Relaxed structures from a DFT study of Mg on B's site at the intrinsic stacking fault on (111) in BN (F-43m)

They can include metastable forms and reference structures, such as a clean host or a free molecule. Learned potentials proposed many of the starting structures, and made any amorphous part.

A guest at one site (B131MgN132, charge -1), relaxed in r2SCAN:
264
Lattice="7.6573 -4.4209 0 0 8.8419 0 0 0 22.9619" pbc="T T T"
N 3.83 -2.211 1.549
N 6.382 -2.211 1.549
N 0.001 -0.001 1.549
N 2.553 0 1.549
N 5.106 -0.001 1.549
N 1.277 2.21 1.549
N 3.829 2.21 1.549
N 6.382 2.21 1.549
N 0.001 4.42 1.549
N 2.553 4.421 1.549
N 5.105 4.42 1.549
N 1.277 6.631 1.549
B 5.106 -2.948 2.07
B 1.277 -0.737 2.07
B 3.829 -0.737 2.07
B 6.382 -0.737 2.07
B 0.001 1.473 2.07
B 2.553 1.473 2.071
B 5.105 1.473 2.07
B 1.277 3.684 2.07
B 3.829 3.684 2.07
B 6.382 3.684 2.07
B 0.001 5.894 2.07
B 2.553 5.894 2.07
N 5.106 -2.948 3.627
N 1.277 -0.737 3.628
N 3.829 -0.737 3.628
N 6.382 -0.737 3.628
N 0.001 1.473 3.628
N 2.553 1.473 3.629
N 5.105 1.473 3.628
N 1.277 3.683 3.628
N 3.829 3.683 3.628
N 6.382 3.684 3.628
N 0.001 5.894 3.627
N 2.553 5.894 3.628
B 6.382 -3.685 4.15
B 2.553 -1.473 4.152
B 5.106 -1.474 4.15
B 1.277 0.737 4.153
B 3.829 0.737 4.153
B 6.382 0.736 4.15
B 0.001 2.946 4.152
B 2.553 2.946 4.153
B 5.105 2.946 4.152
B 1.277 5.157 4.15
B 3.829 5.157 4.15
B 0.001 7.368 4.15
N 6.382 -3.684 5.704
N 2.553 -1.473 5.707
N 5.105 -1.474 5.704
N 1.278 0.737 5.708
N 3.829 0.737 5.708
N 6.381 0.737 5.704
N 0.001 2.947 5.707
N 2.553 2.946 5.708
N 5.105 2.947 5.707
N 1.277 5.157 5.704
N 3.83 5.157 5.704
N 0.001 7.368 5.704
B 6.381 -2.21 6.229
B 0.001 0 6.231
B 2.553 0.001 6.237
B 5.106 0 6.231
B 1.278 2.209 6.237
B 3.828 2.209 6.237
B 6.383 2.211 6.229
B -0.001 4.421 6.229
B 2.553 4.42 6.231
B 5.107 4.421 6.229
B 1.277 6.63 6.229
B 3.829 6.63 6.229
N 6.379 -2.209 7.779
N 0 -0.001 7.782
N 2.553 -0.001 7.791
N 5.106 -0.001 7.782
N 7.655 0.001 7.779
N 1.277 2.21 7.791
N 3.83 2.21 7.791
N 6.385 2.212 7.779
N 2.553 4.421 7.782
N 5.109 4.422 7.779
N 1.277 6.627 7.779
N 3.829 6.627 7.779
B 5.106 -2.948 8.306
B 7.653 -2.945 8.309
B 3.83 -0.743 8.309
B 6.38 -0.736 8.31
B 2.553 1.473 8.34
B 5.111 1.476 8.309
B 1.272 3.687 8.309
B 3.834 3.687 8.309
B 6.383 3.684 8.31
B 0.001 5.894 8.306
B 2.553 5.892 8.31
B 1.276 8.099 8.309
N 7.64 -2.945 9.849
N 3.836 -0.755 9.849
N 5.124 1.476 9.849
N 1.265 3.698 9.849
N 3.841 3.698 9.849
N 1.271 8.087 9.849
N 5.106 -2.948 9.859
N 6.383 -0.738 9.865
N 2.553 1.473 9.903
N 6.381 3.683 9.865
N 0.001 5.894 9.859
N 2.553 5.895 9.865
B 2.553 -1.471 10.392
B 5.113 -1.484 10.397
B 1.224 0.706 10.398
B 3.882 0.706 10.398
B 6.395 0.735 10.397
B 0.003 2.945 10.392
B 5.103 2.945 10.392
B 7.65 2.937 10.397
B 2.553 3.008 10.398
B 1.272 5.169 10.397
B 3.834 5.169 10.397
B 6.369 5.156 10.397
N 1.051 0.606 11.883
N 4.055 0.606 11.883
N 2.553 3.208 11.883
N 2.553 -1.46 11.963
N 5.14 -1.512 11.973
N 6.432 0.726 11.973
N 0.013 2.94 11.963
N 5.094 2.94 11.963
N 7.624 2.909 11.973
N 6.332 5.147 11.973
N 1.261 5.206 11.973
N 3.845 5.206 11.973
B 7.621 -2.984 12.481
B 5.106 -2.948 12.501
B 3.879 -0.751 12.481
B 6.401 -0.748 12.495
B 5.143 1.437 12.481
Mg 2.553 1.473 12.47
B 1.29 3.734 12.481
B 3.817 3.734 12.481
B 6.363 3.673 12.495
B 0.001 5.894 12.501
B 2.553 5.916 12.495
B 1.227 8.091 12.481
N 5.106 -2.948 14.089
N 1.273 -0.735 14.084
N 3.834 -0.735 14.084
N 6.386 -0.74 14.081
N 0 1.469 14.084
N 5.106 1.469 14.084
N 1.281 3.686 14.084
N 3.826 3.686 14.084
N 6.378 3.681 14.081
N 0.001 5.894 14.089
N 2.553 5.899 14.081
N 2.553 1.473 14.316
B 6.383 -3.686 14.604
B 2.553 -1.469 14.595
B 5.106 -1.473 14.604
B 1.285 0.741 14.649
B 3.822 0.741 14.649
B 6.381 0.735 14.604
B 0.005 2.944 14.595
B 2.553 2.938 14.649
B 5.101 2.944 14.595
B 1.279 5.157 14.604
B 3.828 5.157 14.604
B 0.001 7.369 14.604
N 2.553 -1.472 16.176
N 5.109 -1.475 16.179
N 1.257 0.725 16.219
N 3.849 0.725 16.219
N 6.384 0.734 16.179
N 0.003 2.946 16.176
N 5.104 2.946 16.176
N 7.655 2.946 16.179
N 2.553 2.97 16.219
N 1.278 5.161 16.179
N 3.828 5.161 16.179
N 6.38 5.155 16.179
B 3.83 -2.209 16.69
B 6.383 -2.212 16.69
B 2.553 -0.002 16.708
B 5.112 -0.004 16.709
B 1.276 2.211 16.708
B 3.831 2.211 16.708
B 6.381 2.209 16.69
B 0.003 4.42 16.69
B 2.553 4.428 16.709
B 5.104 4.42 16.69
B 7.652 4.417 16.709
B 1.276 6.633 16.69
N 3.83 -2.209 18.265
N 6.383 -2.212 18.265
N 2.553 -0.003 18.276
N 5.112 -0.004 18.276
N 1.275 2.211 18.276
N 3.832 2.211 18.276
N 6.381 2.209 18.265
N 0.002 4.42 18.265
N 2.553 4.428 18.276
N 5.104 4.42 18.265
N 7.651 4.417 18.276
N 1.277 6.633 18.265
B 5.106 -2.948 18.779
B 7.656 -2.949 18.785
B 3.831 -0.738 18.785
B 6.385 -0.739 18.784
B 2.553 1.473 18.786
B 5.108 1.472 18.785
B 1.277 3.686 18.785
B 3.829 3.686 18.785
B 6.379 3.682 18.784
B 0.001 5.894 18.779
B 2.553 5.898 18.784
B 1.275 8.104 18.785
N 5.106 -2.948 20.349
N 0.001 5.894 20.349
N 3.83 -0.738 20.352
N 6.384 -0.739 20.352
N 0 1.473 20.352
N 2.553 1.473 20.353
N 5.107 1.473 20.352
N 1.277 3.685 20.352
N 3.83 3.685 20.352
N 6.38 3.682 20.352
N 2.553 5.897 20.352
N 1.276 8.104 20.352
B 2.553 -1.474 20.868
B 5.107 -1.475 20.867
B 1.277 0.736 20.868
B 3.83 0.736 20.868
B 6.383 0.736 20.867
B 0.001 2.947 20.868
B 2.553 2.948 20.868
B 5.105 2.947 20.868
B 1.277 5.158 20.867
B 3.83 5.158 20.867
B 6.381 5.157 20.867
B 0 7.367 20.867
N 6.381 -3.685 22.431
N 2.553 -1.474 22.432
N 5.106 -1.474 22.431
N 1.277 0.736 22.432
N 3.83 0.736 22.432
N 6.382 0.736 22.431
N 0.001 2.947 22.432
N 2.553 2.947 22.432
N 5.105 2.947 22.432
N 1.277 5.158 22.431
N 3.83 5.158 22.431
N 0 7.368 22.431
B 0.001 -0.001 22.95
B 5.106 -0.001 22.95
B 2.553 4.421 22.95
B 3.83 -2.211 22.95
B 6.382 -2.211 22.95
B 2.553 0 22.95
B 1.277 2.21 22.95
B 3.829 2.21 22.95
B 6.382 2.21 22.95
B 0.001 4.421 22.95
B 5.105 4.421 22.95
B 1.277 6.631 22.95

A guest at one site (B131MgN132, charge -1), relaxed in r2SCAN:
264
Lattice="7.6573 -4.4209 0 0 8.8419 0 0 0 22.9619" pbc="T T T"
N 3.829 -2.21 1.542
N 6.382 -2.211 1.543
N 0.001 0 1.542
N 2.553 0 1.542
N 5.105 0 1.542
N 1.277 2.21 1.542
N 3.829 2.21 1.543
N 6.382 2.21 1.542
N 0.001 4.421 1.542
N 2.553 4.421 1.542
N 5.106 4.421 1.542
N 1.277 6.632 1.543
B 5.105 -2.947 2.066
B 1.277 -0.736 2.066
B 3.828 -0.736 2.065
B 6.382 -0.737 2.066
B 0.001 1.473 2.066
B 2.553 1.473 2.066
B 5.106 1.474 2.066
B 1.277 3.683 2.065
B 3.829 3.684 2.066
B 6.383 3.685 2.065
B 0.001 5.894 2.066
B 2.553 5.894 2.066
N 5.105 -2.947 3.62
N 1.277 -0.736 3.621
N 3.827 -0.736 3.617
N 6.381 -0.737 3.62
N 0.001 1.473 3.621
N 2.553 1.473 3.621
N 5.106 1.474 3.62
N 1.277 3.682 3.617
N 3.83 3.684 3.62
N 6.383 3.685 3.617
N 0.001 5.894 3.62
N 2.553 5.894 3.62
B 6.382 -3.684 4.146
B 2.553 -1.473 4.146
B 5.101 -1.471 4.142
B 1.277 0.737 4.149
B 3.829 0.737 4.146
B 6.382 0.737 4.146
B 0.001 2.947 4.146
B 2.553 2.947 4.146
B 5.109 2.95 4.142
B 1.277 5.153 4.142
B 3.829 5.158 4.146
B 0.001 7.369 4.146
N 6.381 -3.682 5.697
N 5.097 -1.469 5.69
N 7.656 -1.474 5.697
N 1.277 0.737 5.704
N 3.83 0.739 5.697
N 6.382 0.737 5.7
N 2.555 2.947 5.697
N 5.114 2.952 5.69
N 1.277 5.148 5.69
N 3.829 5.158 5.7
N 0.002 7.367 5.697
N 2.551 7.367 5.697
B 3.824 -2.209 6.224
B 6.369 -2.203 6.214
B 0.001 0 6.233
B 2.552 0 6.233
B 5.101 0.004 6.224
B 1.277 2.209 6.233
B 3.842 2.218 6.214
B 6.387 2.212 6.224
B 0 4.415 6.224
B 2.554 4.415 6.224
B 5.11 4.425 6.224
B 1.277 6.616 6.214
N 6.353 -2.194 7.745
N 3.858 2.227 7.745
N 1.277 6.598 7.745
N 2.556 -0.001 7.786
N 5.1 0.008 7.779
N 7.654 -0.008 7.779
N 1.277 2.213 7.786
N 6.391 2.211 7.779
N 2.557 4.413 7.779
N 5.111 4.429 7.779
N 7.655 4.42 7.786
N 3.82 6.632 7.779
B 5.093 -2.938 8.303
B 7.616 -2.923 8.303
B 3.821 -0.732 8.311
B 6.367 -0.731 8.303
B 2.595 1.498 8.303
B 5.118 1.483 8.303
B 1.277 3.675 8.311
B 3.844 3.69 8.303
B 6.39 3.689 8.311
B 0.003 5.878 8.303
B 2.551 5.878 8.303
B 1.277 8.056 8.303
N 7.455 -2.83 9.788
N 2.756 1.591 9.788
N 1.277 7.87 9.788
N 3.818 -0.731 9.867
N 6.349 -0.705 9.87
N 7.647 1.429 9.87
N 5.149 1.487 9.87
N 1.277 3.672 9.867
N 3.862 3.716 9.87
N 6.393 3.69 9.867
N 2.564 5.85 9.87
N 5.062 5.908 9.87
B 6.35 -3.648 10.376
B 5.086 -1.462 10.393
B 7.61 -1.464 10.376
Mg 1.277 0.737 10.421
B 6.382 0.737 10.391
B 3.861 0.773 10.376
B 2.601 2.957 10.376
B 5.125 2.959 10.393
B 1.277 5.135 10.393
B 3.829 5.158 10.391
B 0.016 7.322 10.376
B 2.538 7.322 10.376
N 6.383 -3.679 11.985
N 5.102 -1.472 11.98
N 7.654 -1.477 11.985
N 3.828 0.742 11.984
N 6.382 0.737 11.983
N 2.557 2.944 11.985
N 5.109 2.949 11.98
N 1.277 5.154 11.98
N 3.829 5.158 11.983
N 0.005 7.367 11.984
N 2.548 7.367 11.984
N 1.277 0.737 12.241
B 5.106 -2.947 12.505
B 3.825 -0.734 12.5
B 6.382 -0.738 12.505
B 5.105 1.474 12.505
B 1.277 3.679 12.5
B 3.829 3.683 12.505
B 6.386 3.687 12.5
B 0.001 5.896 12.505
B 2.553 5.896 12.505
B 1.277 -0.73 12.561
B 0.006 1.471 12.561
B 2.548 1.471 12.561
N 5.102 -2.945 14.094
N 7.637 -2.935 14.142
N 3.825 -0.735 14.095
N 6.378 -0.735 14.094
N 2.574 1.486 14.142
N 5.109 1.476 14.094
N 1.277 3.68 14.095
N 3.833 3.686 14.094
N 6.386 3.686 14.095
N 0.001 5.89 14.094
N 2.553 5.89 14.094
N 1.277 8.081 14.142
B 6.376 -3.68 14.625
B 5.102 -1.471 14.609
B 7.652 -1.471 14.625
B 1.277 0.737 14.634
B 3.835 0.74 14.625
B 6.382 0.737 14.609
B 5.109 2.949 14.609
B 2.559 2.95 14.625
B 1.277 5.153 14.609
B 3.829 5.158 14.609
B 0.001 7.362 14.625
B 2.553 7.362 14.625
N 2.558 -1.477 16.192
N 5.106 -1.474 16.183
N 1.277 0.737 16.197
N 3.835 0.735 16.192
N 6.382 0.737 16.183
N 5.105 2.947 16.183
N 7.653 2.944 16.192
N 0 2.953 16.192
N 2.554 2.953 16.192
N 1.277 5.158 16.183
N 3.829 5.158 16.183
N 6.376 5.156 16.192
B 3.831 -2.212 16.701
B 6.381 -2.21 16.701
B 2.555 -0.001 16.704
B 5.107 -0.001 16.701
B 1.277 2.213 16.704
B 3.83 2.211 16.701
B 6.38 2.209 16.701
B 0.001 4.423 16.701
B 2.553 4.423 16.701
B 5.104 4.42 16.701
B 7.656 4.42 16.704
B 1.277 6.63 16.701
N 3.831 -2.211 18.269
N 6.381 -2.21 18.268
N 2.554 -0.001 18.27
N 5.107 -0.001 18.269
N 1.277 2.212 18.27
N 3.83 2.211 18.268
N 6.38 2.21 18.269
N 0.001 4.423 18.269
N 2.553 4.423 18.269
N 5.104 4.42 18.269
N 1.277 6.631 18.268
N 0 8.841 18.27
B 5.106 -2.948 18.784
B 1.277 -0.737 18.784
B 3.831 -0.738 18.785
B 6.382 -0.737 18.784
B 0 1.474 18.784
B 2.553 1.474 18.784
B 5.105 1.473 18.784
B 1.277 3.686 18.785
B 3.829 3.684 18.784
B 6.38 3.683 18.785
B 0 5.895 18.784
B 2.554 5.895 18.784
N 5.106 -2.948 20.348
N 1.277 -0.737 20.348
N 3.83 -0.737 20.348
N 6.382 -0.737 20.348
N 0.001 1.474 20.348
N 2.553 1.474 20.348
N 5.105 1.473 20.348
N 1.277 3.685 20.348
N 3.829 3.684 20.348
N 6.381 3.684 20.348
N 0 5.895 20.348
N 2.553 5.895 20.348
B 6.382 -3.684 20.866
B 2.553 -1.474 20.866
B 5.106 -1.474 20.866
B 1.277 0.737 20.866
B 3.829 0.737 20.866
B 6.382 0.737 20.866
B 0.001 2.947 20.866
B 2.553 2.947 20.866
B 5.105 2.947 20.866
B 1.277 5.158 20.866
B 3.829 5.158 20.866
B 0 7.368 20.866
N 6.382 -3.684 22.427
N 2.553 -1.474 22.427
N 5.106 -1.474 22.427
N 1.277 0.737 22.426
N 3.829 0.737 22.427
N 6.382 0.737 22.427
N 0.001 2.947 22.427
N 2.553 2.947 22.427
N 5.105 2.947 22.427
N 1.277 5.158 22.427
N 3.829 5.158 22.427
N 0.001 7.368 22.427
B 3.829 -2.211 22.947
B 6.382 -2.211 22.948
B 0.001 0 22.947
B 2.553 0 22.947
B 5.106 0 22.947
B 1.277 2.21 22.947
B 3.829 2.21 22.948
B 6.382 2.21 22.947
B 0.001 4.421 22.947
B 2.553 4.421 22.947
B 5.105 4.421 22.947
B 1.277 6.632 22.948

A guest at one site (B131MgN132, charge -1), relaxed in r2SCAN:
264
Lattice="7.6573 -4.4209 0 0 8.8419 0 0 0 22.9619" pbc="T T T"
N 3.83 -2.211 1.554
N 6.382 -2.211 1.554
N 0 -0.001 1.554
N 2.553 -0.001 1.554
N 5.106 -0.001 1.554
N 1.277 2.21 1.554
N 3.829 2.21 1.554
N 6.381 2.21 1.554
N 0 4.421 1.554
N 2.553 4.421 1.554
N 5.105 4.42 1.554
N 1.277 6.631 1.554
B 5.106 -2.948 2.072
B 1.277 -0.737 2.072
B 3.829 -0.738 2.072
B 6.382 -0.738 2.072
B 0.001 1.473 2.072
B 2.553 1.473 2.072
B 5.105 1.473 2.072
B 1.277 3.684 2.072
B 3.829 3.683 2.072
B 6.381 3.683 2.072
B 0 5.894 2.072
B 2.553 5.894 2.072
N 5.106 -2.948 3.633
N 1.277 -0.737 3.633
N 3.829 -0.738 3.633
N 6.382 -0.738 3.633
N 0.001 1.473 3.633
N 2.553 1.473 3.633
N 5.105 1.473 3.633
N 1.277 3.684 3.633
N 3.829 3.683 3.633
N 6.381 3.683 3.633
N 0 5.894 3.633
N 2.553 5.894 3.633
B 6.382 -3.685 4.154
B 2.553 -1.474 4.154
B 5.106 -1.475 4.154
B 1.277 0.736 4.154
B 3.829 0.736 4.154
B 6.382 0.736 4.154
B 0.001 2.946 4.154
B 2.553 2.946 4.154
B 5.105 2.946 4.154
B 1.277 5.157 4.154
B 3.829 5.157 4.154
B 0.001 7.368 4.154
N 6.382 -3.685 5.712
N 2.553 -1.474 5.712
N 5.106 -1.475 5.711
N 1.277 0.736 5.713
N 3.829 0.736 5.712
N 6.382 0.736 5.711
N 0.001 2.946 5.712
N 2.553 2.946 5.712
N 5.105 2.946 5.711
N 1.277 5.157 5.711
N 3.829 5.157 5.711
N 0.001 7.368 5.712
B 3.829 -2.211 6.234
B 6.382 -2.212 6.235
B 0.001 0 6.236
B 2.553 0 6.236
B 5.105 -0.001 6.234
B 1.277 2.209 6.236
B 3.829 2.209 6.235
B 6.382 2.21 6.234
B 0 4.42 6.234
B 2.553 4.42 6.234
B 5.105 4.42 6.234
B 1.277 6.631 6.235
N 3.829 -2.211 7.788
N 6.382 -2.211 7.791
N 0.001 0 7.792
N 2.553 0 7.792
N 5.105 0 7.788
N 1.277 2.209 7.792
N 3.829 2.209 7.791
N 6.382 2.21 7.788
N 0 4.42 7.788
N 2.553 4.42 7.788
N 5.105 4.421 7.788
N 1.277 6.631 7.791
B 5.105 -2.947 8.313
B 1.277 -0.736 8.321
B 3.83 -0.738 8.314
B 6.381 -0.737 8.313
B 0.002 1.472 8.321
B 2.551 1.472 8.321
B 5.106 1.474 8.313
B 1.277 3.684 8.314
B 3.83 3.684 8.313
B 6.381 3.683 8.314
B 0.001 5.893 8.313
B 2.553 5.893 8.313
N 5.103 -2.947 9.864
N 1.277 -0.738 9.874
N 3.831 -0.739 9.863
N 6.38 -0.736 9.864
N 0 1.473 9.874
N 2.553 1.473 9.874
N 5.107 1.474 9.864
N 1.277 3.686 9.863
N 3.831 3.685 9.864
N 6.379 3.682 9.863
N 0 5.892 9.864
N 2.553 5.892 9.864
B 5.105 -1.474 10.398
B 1.277 0.736 10.426
B 3.835 0.734 10.396
B 6.382 0.736 10.395
B 5.105 2.947 10.398
B 7.653 2.943 10.396
B -0.001 2.953 10.396
B 2.554 2.953 10.396
B 1.277 5.157 10.398
B 3.829 5.157 10.395
B 6.376 5.155 10.396
B 2.558 7.364 10.396
N 7.652 -1.456 11.949
N 3.848 0.732 11.949
N 7.645 2.932 11.949
N 2.559 2.965 11.949
N 6.363 5.153 11.949
N 2.566 7.353 11.949
N 5.105 -1.474 11.965
N 1.277 0.736 12.002
N 6.382 0.736 11.959
N 5.106 2.947 11.965
N 1.277 5.156 11.965
N 3.829 5.157 11.959
B 7.604 -2.917 12.5
B 3.827 -0.736 12.496
B 6.374 -0.727 12.501
B 2.607 1.504 12.5
B 5.118 1.474 12.501
B 7.653 1.461 12.501
B 1.277 3.681 12.496
B 3.837 3.694 12.501
B 6.384 3.685 12.496
B 2.558 5.882 12.501
B 5.092 5.895 12.501
B 1.277 8.042 12.5
N 7.431 -2.817 13.983
N 2.78 1.604 13.983
N 1.277 7.842 13.983
N 3.817 -0.731 14.065
N 6.348 -0.7 14.076
N 7.642 1.425 14.076
N 5.155 1.483 14.076
N 1.277 3.67 14.065
N 3.863 3.721 14.076
N 6.394 3.69 14.065
N 2.569 5.846 14.076
N 5.056 5.904 14.076
B 6.345 -3.651 14.579
B 5.086 -1.463 14.594
B 7.61 -1.459 14.579
Mg 1.277 0.736 14.554
B 6.382 0.736 14.6
B 3.866 0.77 14.579
B 2.601 2.962 14.579
B 5.125 2.958 14.594
B 1.277 5.134 14.594
B 3.829 5.157 14.6
B 0.011 7.319 14.579
B 2.542 7.319 14.579
N 6.381 -3.678 16.17
N 5.098 -1.47 16.168
N 7.652 -1.477 16.17
N 3.83 0.743 16.17
N 6.382 0.736 16.175
N 2.559 2.944 16.17
N 5.113 2.951 16.168
N 1.277 5.148 16.168
N 3.829 5.157 16.175
N 0.006 7.363 16.17
N 2.548 7.363 16.17
N 1.277 0.736 16.399
B 6.38 -2.21 16.684
B 0.01 0.005 16.73
B 2.543 0.005 16.73
B 5.101 0.003 16.687
B 1.277 2.199 16.73
B 3.831 2.211 16.684
B 6.387 2.212 16.687
B 0 4.415 16.687
B 2.554 4.415 16.687
B 5.11 4.424 16.687
B 1.277 6.629 16.684
B 3.824 6.633 16.687
N 3.83 -2.212 18.264
N 6.38 -2.211 18.263
N 2.573 -0.012 18.301
N 5.106 -0.002 18.264
N 1.277 2.233 18.301
N 3.83 2.21 18.263
N 6.38 2.209 18.264
N 0.001 4.422 18.264
N 2.553 4.422 18.264
N 5.104 4.419 18.264
N 7.638 4.409 18.301
N 1.277 6.629 18.263
B 7.656 -2.947 18.791
B 3.835 -0.741 18.792
B 6.382 -0.737 18.776
B 2.555 1.474 18.791
B 5.105 1.472 18.776
B 1.277 3.69 18.792
B 3.828 3.684 18.776
B 6.376 3.68 18.792
B 0 5.894 18.776
B 2.554 5.894 18.776
B 5.105 5.893 18.776
B 1.277 8.102 18.791
N 7.656 -2.947 20.359
N 3.836 -0.741 20.36
N 6.383 -0.738 20.35
N 2.555 1.474 20.359
N 5.105 1.472 20.35
N 1.277 3.691 20.36
N 3.828 3.683 20.35
N 6.375 3.68 20.36
N 0 5.895 20.35
N 2.553 5.895 20.35
N 5.106 5.893 20.35
N 1.277 8.102 20.359
B 2.555 -1.475 20.869
B 5.108 -1.476 20.868
B 1.277 0.736 20.869
B 3.831 0.735 20.869
B 6.382 0.736 20.864
B 0.001 2.949 20.869
B 2.553 2.949 20.869
B 5.103 2.945 20.868
B 7.656 2.945 20.869
B 1.277 5.16 20.868
B 3.829 5.157 20.864
B 6.38 5.156 20.869
N 2.554 -1.475 22.436
N 5.107 -1.476 22.436
N 1.277 0.736 22.436
N 3.83 0.736 22.436
N 6.382 0.736 22.433
N 0 2.948 22.436
N 2.553 2.948 22.436
N 5.103 2.945 22.436
N 1.277 5.159 22.436
N 3.829 5.157 22.433
N 6.381 5.157 22.436
N 0 7.367 22.436
B 3.83 -2.212 22.951
B 6.382 -2.211 22.952
B 2.553 -0.001 22.952
B 5.106 -0.001 22.951
B 1.277 2.21 22.952
B 3.829 2.21 22.952
B 6.381 2.209 22.951
B 0.001 4.421 22.951
B 2.553 4.421 22.951
B 5.105 4.42 22.951
B 1.277 6.631 22.952
B 0 8.841 22.952
